Relaxed crystal structures

GdZrO4 (P21/c), relaxed in r2SCAN:
{"group": "P2_1/c", "cell": {"a": 6.332, "b": 7.615, "c": 6.309, "beta": 104.75}, "sites": [["Gd", "4e", 0.2472, 0.1236, 0.4801], ["Zr", "4e", 0.2359, 0.6315, 0.4911], ["O", "4e", 0.1293, 0.1142, 0.0979], ["O", "4e", 0.1342, 0.6355, 0.1294], ["O", "4e", 0.373, 0.6328, 0.8545], ["O", "4e", 0.4071, 0.1196, 0.8676]]}

GdZrO4 (P21/c), relaxed in r2SCAN:
{"group": "P2_1/c", "cell": {"a": 10.989, "b": 5.262, "c": 5.414, "beta": 97.29}, "sites": [["Zr", "4e", 0.1279, 0.0365, 0.1969], ["Gd", "4e", 0.3424, 0.9717, 0.7485], ["O", "4e", 0.0276, 0.318, 0.3538], ["O", "4e", 0.2138, 0.7578, 0.4676], ["O", "4e", 0.253, 0.2546, 0.4901], ["O", "4e", 0.523, 0.1113, 0.5774]]}

GdZrO4 (P1), relaxed in r2SCAN:
{"group": "P1", "cell": {"a": 7.581, "b": 7.596, "c": 7.726, "alpha": 60.03, "beta": 59.87, "gamma": 59.51}, "sites": [["Zr", "1a", 0, 0, 0], ["Zr", "1a", 0.477, 0.0022, -0.0081], ["Zr", "1a", -0.0086, 0.5162, -0.0243], ["Zr", "1a", -0.0005, -0.0167, 0.5049], ["Gd", "1a", 0.4703, 0.4978, 0.5199], ["Gd", "1a", -0.01, 0.492, 0.5205], ["Gd", "1a", 0.4941, 0.0064, 0.5067], ["Gd", "1a", 0.4818, 0.5293, -0.0091], ["O", "1a", 0.3617, 0.3925, 0.367], ["O", "1a", 0.6035, 0.6354, 0.6283], ["O", "1a", 0.9305, 0.2574, 0.2464], ["O", "1a", 0.8553, 0.4183, 0.3447], ["O", "1a", 0.3312, 0.8866, 0.3121], ["O", "1a", 0.3268, 0.3328, 0.8856], ["O", "1a", 0.3256, 0.9298, 0.8929], ["O", "1a", 0.9243, 0.335, 0.8767], ["O", "1a", 0.9232, 0.8816, 0.3217], ["O", "1a", 0.7363, 0.0828, 0.9209], ["O", "1a", 0.6039, 0.1387, 0.1182], ["O", "1a", 0.1052, 0.6806, 0.0191], ["O", "1a", 0.1106, 0.0869, 0.6179], ["O", "1a", 0.0787, 0.6612, 0.651], ["O", "1a", 0.6584, 0.0844, 0.6317], ["O", "1a", 0.667, 0.6782, 0.024]]}

GdZrO4 (P-1), relaxed in r2SCAN:
{"group": "P-1", "cell": {"a": 3.79, "b": 6.515, "c": 18.576, "alpha": 82.51, "beta": 86.14, "gamma": 93.17}, "sites": [["Zr", "2i", 0.3074, 0.3689, 0.0802], ["Zr", "2i", 0.723, 0.8883, 0.0796], ["Zr", "2i", 0.2671, 0.6517, 0.2492], ["Gd", "2i", 0.7227, 0.1492, 0.2425], ["Gd", "2i", 0.1652, 0.9208, 0.4051], ["Gd", "2i", 0.6792, 0.4218, 0.4058], ["O", "2i", 0.2431, 0.0028, 0.0519], ["O", "2i", 0.701, 0.6192, 0.0315], ["O", "2i", 0.1916, 0.6247, 0.1348], ["O", "2i", 0.7658, 0.2305, 0.1016], ["O", "2i", 0.2489, 0.3293, 0.2009], ["O", "2i", 0.6741, 0.855, 0.1875], ["O", "2i", 0.1866, 0.941, 0.2818], ["O", "2i", 0.7273, 0.5096, 0.2788], ["O", "2i", 0.2072, 0.5951, 0.3723], ["O", "2i", 0.688, 0.1062, 0.3716], ["O", "2i", 0.3791, 0.2809, 0.5261], ["O", "2i", 0.1214, 0.2172, 0.4752]]}

GdZrO4 (P-1), relaxed in r2SCAN:
{"group": "P-1", "cell": {"a": 7.39, "b": 7.509, "c": 12.487, "alpha": 102.25, "beta": 102.51, "gamma": 63.58}, "sites": [["Zr", "2i", 0.1094, 0.0834, 0.1229], ["Zr", "2i", 0.585, 0.1225, 0.127], ["Zr", "2i", 0.5933, 0.6467, 0.1105], ["Zr", "2i", 0.1275, 0.6011, 0.107], ["Gd", "2i", 0.8288, 0.8414, 0.3557], ["Gd", "2i", 0.3365, 0.8317, 0.3601], ["Gd", "2i", 0.3216, 0.3428, 0.3566], ["Gd", "2i", 0.8335, 0.3344, 0.3534], ["O", "2i", 0.8911, 0.5027, 0.0689], ["O", "2i", -0.0197, 0.8656, 0.04], ["O", "2i", 0.4326, 0.4504, 0.0722], ["O", "2i", 0.417, 0.9131, 0.0425], ["O", "2i", 0.8153, 0.2279, 0.1657], ["O", "2i", 0.7413, 0.8467, 0.1771], ["O", "2i", 0.2833, 0.2693, 0.1629], ["O", "2i", 0.291, 0.806, 0.1784], ["O", "2i", 0.6352, 0.1723, 0.3149], ["O", "2i", 0.6561, 0.6385, 0.2939], ["O", "2i", 0.153, 0.1494, 0.3109], ["O", "2i", 0.1425, 0.648, 0.2934], ["O", "2i", 0.4691, 0.4584, 0.5383], ["O", "2i", 0.9718, 0.458, 0.5394], ["O", "2i", 0.466, 0.9682, 0.5417], ["O", "2i", 0.9651, 0.9694, 0.5419]]}

GdZrO4 (C2/m), relaxed in r2SCAN:
{"group": "C2/m", "cell": {"a": 14.044, "b": 3.59, "c": 6.219, "beta": 102.95}, "sites": [["Gd", "4i", 0.1015, 0, 0.3453], ["Zr", "4i", 0.3489, 0, 0.1562], ["O", "4i", 0.0678, 0, 0.7112], ["O", "4i", 0.1988, 0, 0.0744], ["O", "4i", 0.333, 0, 0.4731], ["O", "4i", 0.4512, 0, 0.9292]]}

GdZrO4 (P-1), relaxed in r2SCAN:
{"group": "P-1", "cell": {"a": 6.478, "b": 6.505, "c": 25.86, "alpha": 88.2, "beta": 88.82, "gamma": 120.99}, "sites": [["Gd", "2i", 0.6874, 0.0269, 0.0554], ["Zr", "2i", 0.9457, 0.6553, 0.0543], ["Zr", "2i", 0.3199, 0.2823, 0.055], ["Zr", "2i", 0.293, 0.6312, 0.1744], ["Gd", "2i", -0.0442, -0.0358, 0.1748], ["Gd", "2i", 0.6294, 0.2946, 0.1744], ["Zr", "2i", 0.2688, -0.0216, 0.2945], ["Zr", "2i", 0.6351, 0.6004, 0.2948], ["Gd", "2i", 0.8997, 0.2311, 0.2932], ["Gd", "2i", 0.5499, -0.1108, 0.4075], ["Gd", "2i", 0.2487, 0.2725, 0.409], ["Zr", "2i", -0.058, 0.5726, 0.3989], ["O", "2i", 0.2999, 0.9457, 0.0338], ["O", "2i", 0.6382, 0.6685, 0.0294], ["O", "2i", 0.0657, 0.3903, 0.0333], ["O", "2i", -0.0082, -0.0174, 0.0839], ["O", "2i", 0.6433, 0.3287, 0.0814], ["O", "2i", 0.6018, 0.9425, 0.1423], ["O", "2i", 0.0093, 0.6362, 0.1346], ["O", "2i", 0.3132, 0.3611, 0.1342], ["O", "2i", 0.2769, 0.9079, 0.2139], ["O", "2i", 0.5722, 0.6199, 0.2148], ["O", "2i", -0.0154, 0.3173, 0.2067], ["O", "2i", -0.0566, 0.9296, 0.2677], ["O", "2i", 0.5964, 0.2788, 0.2662], ["O", "2i", 0.5236, 0.8594, 0.3141], ["O", "2i", -0.0338, 0.6052, 0.3173], ["O", "2i", 0.2797, 0.3046, 0.3181], ["O", "2i", 0.23, 0.9327, 0.3795], ["O", "2i", 0.6341, 0.5978, 0.382], ["O", "2i", -0.1129, 0.2405, 0.381], ["O", "2i", 0.2119, 0.5731, 0.4357], ["O", "2i", -0.079, -0.2307, 0.4742], ["O", "2i", 0.8987, -0.0565, 0.4541], ["O", "2i", 0.6206, 0.2477, 0.4532], ["O", "2i", 0.4496, 0.2349, 0.4855]]}

GdZrO4 (P-1), relaxed in r2SCAN:
{"group": "P-1", "cell": {"a": 3.712, "b": 6.465, "c": 39.458, "alpha": 92.09, "beta": 90.14, "gamma": 89.43}, "sites": [["Zr", "2i", 0.2518, 0.4229, 0.0354], ["Gd", "2i", 0.7519, 0.9187, 0.0395], ["Zr", "2i", 0.2689, 0.82, 0.1141], ["Zr", "2i", 0.7425, 0.2845, 0.1171], ["Gd", "2i", 0.241, 0.1422, 0.1925], ["Gd", "2i", 0.7257, 0.6423, 0.1909], ["Zr", "2i", 0.2634, 0.4694, 0.2696], ["Zr", "2i", 0.7479, 1.0037, 0.2666], ["Zr", "2i", 0.2096, 0.8451, 0.3509], ["Gd", "2i", 0.7557, 0.3544, 0.3439], ["Gd", "2i", 0.2516, 0.2059, 0.4214], ["Gd", "2i", 0.738, 0.7023, 0.4245], ["O", "2i", 0.2484, 0.1008, 0.0237], ["O", "2i", 0.7483, 0.5794, 0.017], ["O", "2i", 0.2465, 0.7101, 0.0636], ["O", "2i", 0.7477, 0.32, 0.064], ["O", "2i", 0.7504, 0.9535, 0.0989], ["O", "2i", 0.2466, 0.1645, 0.1255], ["O", "2i", 0.6988, 0.5967, 0.1239], ["O", "2i", 0.2254, 0.807, 0.1655], ["O", "2i", 0.7419, 0.3022, 0.1701], ["O", "2i", 0.2227, 0.4836, 0.218], ["O", "2i", 0.7496, 0.9764, 0.2137], ["O", "2i", 0.2494, 0.1268, 0.2569], ["O", "2i", 0.6781, 0.6927, 0.2617], ["O", "2i", 0.7464, 0.3329, 0.2845], ["O", "2i", 0.2422, 0.5601, 0.3218], ["O", "2i", 0.8116, 0.972, 0.3187], ["O", "2i", 0.2643, 0.1681, 0.362], ["O", "2i", 0.7363, 0.7081, 0.3665], ["O", "2i", 0.2331, 0.8609, 0.4066], ["O", "2i", 0.7507, 0.3667, 0.4064], ["O", "2i", 0.2449, 0.5484, 0.4553], ["O", "2i", 0.2473, 0.3932, 0.4766], ["O", "2i", 0.7465, 0.0556, 0.454], ["O", "2i", 0.7485, 0.9117, 0.4772]]}

GdZrO4 (P-1), relaxed in r2SCAN:
{"group": "P-1", "cell": {"a": 6.414, "b": 6.405, "c": 12.798, "alpha": 85.48, "beta": 101.54, "gamma": 120.3}, "sites": [["Zr", "2i", 0.7083, -0.0009, 0.112], ["Zr", "2i", 0.0453, 0.6646, 0.1119], ["Gd", "2i", 0.39, 0.3467, 0.1222], ["Zr", "2i", 0.1464, 0.0198, 0.3489], ["Gd", "2i", 0.4868, 0.6885, 0.3698], ["Gd", "2i", 0.8228, 0.3514, 0.3629], ["O", "2i", 0.3536, 0.9966, 0.0537], ["O", "2i", 0.7125, 0.6814, 0.0666], ["O", "2i", 1.0209, 0.3427, 0.0557], ["O", "2i", 0.0634, 1.0049, 0.1869], ["O", "2i", 0.4146, 0.7085, 0.1834], ["O", "2i", 0.7699, 0.3331, 0.1839], ["O", "2i", 0.8209, 0.0089, 0.3331], ["O", "2i", 0.1425, 0.7057, 0.3218], ["O", "2i", 0.4561, 0.3452, 0.3164], ["O", "2i", 0.4995, 0.0978, 0.4661], ["O", "2i", 0.7702, 0.6798, 0.5332], ["O", "2i", 0.9503, 0.7082, 0.4691]]}

GdZrO4 (P-1), relaxed in r2SCAN:
{"group": "P-1", "cell": {"a": 3.746, "b": 6.41, "c": 12.607, "alpha": 98.51, "beta": 88.14, "gamma": 88.02}, "sites": [["Zr", "2i", 0.2417, 0.442, 0.11], ["Gd", "2i", 0.7308, 0.9532, 0.1236], ["Zr", "2i", 0.205, 0.849, 0.3602], ["Gd", "2i", 0.6994, 0.3579, 0.3693], ["O", "2i", 0.232, 0.1177, 0.0663], ["O", "2i", 0.7367, 0.5846, 0.0561], ["O", "2i", 0.223, 0.777, 0.1964], ["O", "2i", 0.7054, 0.3309, 0.192], ["O", "2i", 0.1808, 0.5334, 0.3516], ["O", "2i", 0.6955, 0.9875, 0.3295], ["O", "2i", 0.415, 0.2834, 0.5284], ["O", "2i", 0.1264, 0.1679, 0.4747]]}

GdZrO4 (P-1), relaxed in r2SCAN:
{"group": "P-1", "cell": {"a": 7.391, "b": 7.48, "c": 13.184, "alpha": 74.57, "beta": 108.38, "gamma": 120.23}, "sites": [["Zr", "2i", 0.2278, 0.3336, 0.1128], ["Zr", "2i", 0.2132, 0.805, 0.1096], ["Zr", "2i", 0.7119, 0.8037, 0.1093], ["Gd", "2i", 0.7195, 0.2961, 0.1273], ["Zr", "2i", 0.1393, 0.9046, 0.3448], ["Gd", "2i", 0.659, 0.9051, 0.3678], ["Gd", "2i", 0.1625, 0.4104, 0.3629], ["Gd", "2i", 0.6466, 0.3975, 0.3606], ["O", "2i", 0.3575, 0.656, 0.0554], ["O", "2i", 0.8572, 0.6536, 0.0545], ["O", "2i", 0.8683, 0.1451, 0.0618], ["O", "2i", 0.3427, 0.1431, 0.0613], ["O", "2i", 0.0581, 0.9187, 0.1815], ["O", "2i", 0.5645, 0.9261, 0.1807], ["O", "2i", 0.1048, 0.4769, 0.1805], ["O", "2i", 0.5687, 0.4717, 0.178], ["O", "2i", 0.8059, 0.2497, 0.3213], ["O", "2i", 0.2751, 0.2269, 0.3012], ["O", "2i", 0.3003, 0.7664, 0.3252], ["O", "2i", 0.8166, 0.7515, 0.3254], ["O", "2i", 0.4462, 0.0635, 0.4681], ["O", "2i", 0.0748, 0.055, 0.4629], ["O", "2i", 0.0842, 0.5734, 0.4686], ["O", "2i", 0.5682, 0.5572, 0.461]]}

GdZrO4 (P-1), relaxed in r2SCAN:
{"group": "P-1", "cell": {"a": 6.454, "b": 6.438, "c": 27.934, "alpha": 90.39, "beta": 82.88, "gamma": 120.54}, "sites": [["Gd", "2i", 0.6616, 0.0215, 0.0521], ["Zr", "2i", 0.9217, 0.65, 0.0511], ["Zr", "2i", 0.2944, 0.2774, 0.0514], ["Zr", "2i", 0.2142, 0.6156, 0.1638], ["Gd", "2i", 0.8773, 0.9513, 0.1638], ["Gd", "2i", 0.551, 0.2822, 0.1634], ["Zr", "2i", 0.1351, 0.9563, 0.2749], ["Zr", "2i", 0.5022, 0.5732, 0.2763], ["Gd", "2i", 0.7619, 0.2086, 0.2762], ["Gd", "2i", 0.3918, 0.8287, 0.3792], ["Gd", "2i", 0.0192, 0.213, 0.3811], ["Zr", "2i", 0.7892, 0.5978, 0.3747], ["O", "2i", 0.2852, 0.9429, 0.0315], ["O", "2i", 0.625, 0.6651, 0.0273], ["O", "2i", 0.0496, 0.3881, 0.0315], ["O", "2i", 0.9536, 0.9755, 0.0784], ["O", "2i", 0.6052, 0.3229, 0.0769], ["O", "2i", 0.5388, 0.9301, 0.1333], ["O", "2i", -0.0505, 0.6252, 0.1261], ["O", "2i", 0.2469, 0.3459, 0.1258], ["O", "2i", 0.1843, 0.895, 0.2], ["O", "2i", 0.4745, 0.5966, 0.2006], ["O", "2i", 0.89, 0.304, 0.1953], ["O", "2i", 0.8199, 0.9059, 0.2498], ["O", "2i", 0.4749, 0.2558, 0.2501], ["O", "2i", 0.3921, 0.8264, 0.2942], ["O", "2i", 0.8344, 0.5937, 0.2983], ["O", "2i", 0.1181, 0.2715, 0.2969], ["O", "2i", 0.109, 0.9261, 0.3529], ["O", "2i", 0.4385, 0.5122, 0.3557], ["O", "2i", 0.6867, 0.2176, 0.3624], ["O", "2i", 0.0196, 0.5462, 0.4116], ["O", "2i", 0.7152, 0.8378, 0.4115], ["O", "2i", 0.4094, -0.0637, 0.4911], ["O", "2i", 0.775, 0.6308, 0.5037], ["O", "2i", -0.2185, 0.7627, 0.5352]]}

GdZrO4 (P-1), relaxed in r2SCAN:
{"group": "P-1", "cell": {"a": 6.363, "b": 6.317, "c": 28.63, "alpha": 91.41, "beta": 84.89, "gamma": 119.36}, "sites": [["Gd", "2i", 0.6743, 0.0257, 0.0526], ["Gd", "2i", 0.9413, 0.6587, 0.0531], ["Zr", "2i", 0.3181, 0.3003, 0.05], ["Zr", "2i", 0.2207, 0.6624, 0.1671], ["Zr", "2i", 0.9616, 0.0376, 0.1581], ["Gd", "2i", 0.5914, 0.3042, 0.1607], ["Zr", "2i", 0.5352, 0.649, 0.2723], ["Gd", "2i", 0.1997, -0.0166, 0.2721], ["Gd", "2i", 0.8499, 0.3027, 0.2728], ["Gd", "2i", 0.4773, 0.0002, 0.3848], ["Zr", "2i", 0.8494, 0.6451, 0.3792], ["Zr", "2i", 0.1104, 0.2741, 0.3781], ["O", "2i", 0.3052, 0.9783, 0.0284], ["O", "2i", 0.6064, 0.6579, 0.0301], ["O", "2i", 0.0506, 0.372, 0.0311], ["O", "2i", 0.9884, 0.0225, 0.0855], ["O", "2i", 0.6081, 0.3142, 0.082], ["O", "2i", 0.5798, 0.9223, 0.1413], ["O", "2i", 0.9455, 0.6677, 0.1367], ["O", "2i", 0.2808, 0.3949, 0.1318], ["O", "2i", 0.2279, 1.0028, 0.1873], ["O", "2i", 0.9184, 0.3148, 0.1897], ["O", "2i", 0.2498, 0.6573, 0.2375], ["O", "2i", 0.5447, 0.3464, 0.2421], ["O", "2i", 0.8184, 0.9131, 0.2325], ["O", "2i", 0.8129, 0.6526, 0.3077], ["O", "2i", 0.5174, 0.9365, 0.306], ["O", "2i", 0.2053, 0.345, 0.3061], ["O", "2i", 0.1553, -0.0251, 0.3539], ["O", "2i", 0.8257, 0.312, 0.3547], ["O", "2i", 0.1339, 0.6152, 0.4053], ["O", "2i", 0.47, 0.3881, 0.3968], ["O", "2i", 0.8032, 0.9488, 0.4056], ["O", "2i", 0.5349, -0.0374, 0.515], ["O", "2i", 0.2324, 0.4189, 0.5108], ["O", "2i", 0.0866, 0.266, 0.4872]]}

GdZrO4 (P1), relaxed in r2SCAN:
{"group": "P1", "cell": {"a": 6.373, "b": 6.397, "c": 28.357, "alpha": 83.63, "beta": 89.69, "gamma": 60.27}, "sites": [["Gd", "1a", 0, 0, 0], ["Gd", "1a", 0.0019, 0.7943, 0.7779], ["Gd", "1a", 0.0555, 0.3872, 0.8924], ["Gd", "1a", 0.2179, 0.3387, 0.4542], ["Gd", "1a", 0.2213, 0.7115, 0.3398], ["Gd", "1a", 0.3206, 0.7621, 0.8926], ["Gd", "1a", 0.3241, 0.1347, 0.7783], ["Gd", "1a", 0.4864, 0.0861, 0.34], ["Gd", "1a", 0.54, 0.6791, 0.4545], ["Gd", "1a", 0.5422, 0.4729, 0.2325], ["Gd", "1a", 0.6265, 0.9037, 0.6677], ["Gd", "1a", 0.9156, 0.5696, 0.5647], ["Zr", "1a", 0.1598, 0.0966, 0.2385], ["Zr", "1a", 0.2494, 0.5331, 0.6669], ["Zr", "1a", 0.2928, 0.9401, 0.5655], ["Zr", "1a", 0.3824, 0.3768, 0.9937], ["Zr", "1a", 0.5487, 0.3116, 0.5655], ["Zr", "1a", 0.6597, 0.4769, 0.777], ["Zr", "1a", 0.6906, 0.0302, 0.8858], ["Zr", "1a", 0.7579, 0.6228, 0.995], ["Zr", "1a", 0.7844, 0.8503, 0.2375], ["Zr", "1a", 0.8515, 0.443, 0.3467], ["Zr", "1a", 0.8823, 0.9964, 0.4555], ["Zr", "1a", 0.9934, 0.1617, 0.667], ["O", "1a", 0.0704, 0.6152, 0.0265], ["O", "1a", 0.0882, 0.3131, 0.9765], ["O", "1a", 0.1199, 0.1098, 0.3123], ["O", "1a", 0.1415, 0.148, 0.1124], ["O", "1a", 0.1707, 0.7343, 0.4212], ["O", "1a", 0.1719, 0.7595, 0.2564], ["O", "1a", 0.177, 0.9793, 0.0918], ["O", "1a", 0.1795, 0.986, 0.4918], ["O", "1a", 0.1795, 0.4002, 0.3683], ["O", "1a", 0.2323, 0.6087, 0.5897], ["O", "1a", 0.2587, 0.2767, 0.5382], ["O", "1a", 0.2834, 0.1965, 0.6943], ["O", "1a", 0.3098, 0.8646, 0.6428], ["O", "1a", 0.322, 0.4934, 0.1471], ["O", "1a", 0.3626, 0.0731, 0.8641], ["O", "1a", 0.3625, 0.4873, 0.7406], ["O", "1a", 0.3701, 0.7142, 0.976], ["O", "1a", 0.3711, 0.7393, 0.8112], ["O", "1a", 0.4217, 0.3641, 0.92], ["O", "1a", 0.4379, 0.3709, 0.117], ["O", "1a", 0.4545, 0.1595, 0.2561], ["O", "1a", 0.4719, 0.858, 0.2059], ["O", "1a", 0.5427, 0.7191, 0.3711], ["O", "1a", 0.5558, 0.6286, 0.5405], ["O", "1a", 0.5669, 0.0419, 0.4222], ["O", "1a", 0.5928, 0.3925, 0.314], ["O", "1a", 0.6076, 0.2864, 0.6474], ["O", "1a", 0.6133, 0.2815, 0.4918], ["O", "1a", 0.6191, 0.9491, 0.5852], ["O", "1a", 0.6282, 0.9951, 0.9994], ["O", "1a", 0.6542, 0.7957, 0.7482], ["O", "1a", 0.6634, 0.1718, 0.8167], ["O", "1a", 0.7038, 0.3485, 0.0263], ["O", "1a", 0.7113, 0.6787, 0.1048], ["O", "1a", 0.7168, 0.7045, 0.9224], ["O", "1a", 0.7677, 0.8165, 0.1186], ["O", "1a", 0.8255, 0.7684, 0.3101], ["O", "1a", 0.8384, 0.1243, 0.2057], ["O", "1a", 0.8786, 0.3016, 0.4158], ["O", "1a", 0.8879, 0.6776, 0.4843], ["O", "1a", 0.9139, 0.4785, 0.2328], ["O", "1a", 0.9231, 0.5242, 0.6473], ["O", "1a", 0.9285, 0.192, 0.7407], ["O", "1a", 0.9345, 0.187, 0.585], ["O", "1a", 0.9491, 0.0808, 0.9185], ["O", "1a", 0.9751, 0.4314, 0.8102], ["O", "1a", 0.9863, 0.8448, 0.692], ["O", "1a", 0.9992, 0.7543, 0.8613]]}

GdZrO4 (P-1), relaxed in r2SCAN:
{"group": "P-1", "cell": {"a": 6.434, "b": 6.492, "c": 27.528, "alpha": 90.16, "beta": 89.47, "gamma": 120.12}, "sites": [["Gd", "2i", 0.6912, 0.0323, 0.0541], ["Gd", "2i", 0.9671, 0.6637, 0.0535], ["Zr", "2i", 0.3413, 0.3084, 0.0513], ["Zr", "2i", 0.3288, 0.6649, 0.1682], ["Zr", "2i", 0.9843, -0.0035, 0.1631], ["Gd", "2i", 0.6557, 0.3377, 0.1647], ["Zr", "2i", 0.9901, 0.3799, 0.2746], ["Zr", "2i", 0.3545, 0.0079, 0.2756], ["Gd", "2i", 0.6224, 0.6416, 0.2763], ["Gd", "2i", 0.3163, 0.2923, 0.3797], ["Gd", "2i", 0.9451, 0.6768, 0.3809], ["Zr", "2i", 0.7091, 0.0594, 0.3745], ["O", "2i", 0.3177, 0.9887, 0.0299], ["O", "2i", 0.6166, 0.6623, 0.0311], ["O", "2i", 0.0606, 0.3678, 0.0326], ["O", "2i", 0.0081, 0.0106, 0.0903], ["O", "2i", 0.6486, 0.3333, 0.0829], ["O", "2i", 0.6033, 0.9633, 0.1388], ["O", "2i", 0.0411, 0.6598, 0.1389], ["O", "2i", 0.3398, 0.4082, 0.1305], ["O", "2i", 0.2714, 0.0301, 0.2026], ["O", "2i", 0.9903, 0.2773, 0.2015], ["O", "2i", 0.7046, 0.7065, 0.1959], ["O", "2i", 0.6616, 0.3282, 0.2519], ["O", "2i", 0.313, 0.6792, 0.2457], ["O", "2i", 0.2646, 0.2684, 0.2948], ["O", "2i", 0.7039, 0.0271, 0.298], ["O", "2i", 0.9929, 0.7089, 0.2966], ["O", "2i", 0.0125, 0.3784, 0.3525], ["O", "2i", 0.3462, 0.9703, 0.3558], ["O", "2i", 0.5988, 0.6748, 0.3626], ["O", "2i", 0.9645, 0.0186, 0.4111], ["O", "2i", 0.6613, 0.312, 0.4114], ["O", "2i", 0.4042, 0.4323, 0.4911], ["O", "2i", 0.7777, 0.135, 0.5033], ["O", "2i", 0.8018, 0.2739, 0.5351]]}

GdZrO4 (C2/m), relaxed in r2SCAN+rVV10:
{"group": "C2/m", "cell": {"a": 13.949, "b": 3.579, "c": 6.213, "beta": 102.94}, "sites": [["Gd", "4i", 0.1029, 0, 0.3462], ["Zr", "4i", 0.3494, 0, 0.1559], ["O", "4i", 0.0673, 0, 0.7108], ["O", "4i", 0.1985, 0, 0.0736], ["O", "4i", 0.3313, 0, 0.4718], ["O", "4i", 0.4513, 0, 0.9276]]}

GdZrO4 (Pbam), relaxed in r2SCAN:
{"group": "Pbam", "cell": {"a": 5.936, "b": 13.367, "c": 3.559}, "sites": [["Gd", "4g", 0.2134, 0.1788, 0], ["Zr", "4h", 0.1977, 0.4118, 0.5], ["O", "4g", 0.063, 0.9535, 0], ["O", "4g", 0.1002, 0.3471, 0], ["O", "4h", 0.0731, 0.7905, 0.5], ["O", "4h", 0.1687, 0.5667, 0.5]]}

GdZrO4 (Pbam), relaxed in r2SCAN+rVV10:
{"group": "Pbam", "cell": {"a": 5.916, "b": 13.337, "c": 3.548}, "sites": [["Gd", "4g", 0.2134, 0.179, 0], ["Zr", "4h", 0.1979, 0.4119, 0.5], ["O", "4g", 0.0631, 0.9534, 0], ["O", "4g", 0.1002, 0.347, 0], ["O", "4h", 0.0729, 0.79, 0.5], ["O", "4h", 0.1694, 0.5669, 0.5]]}
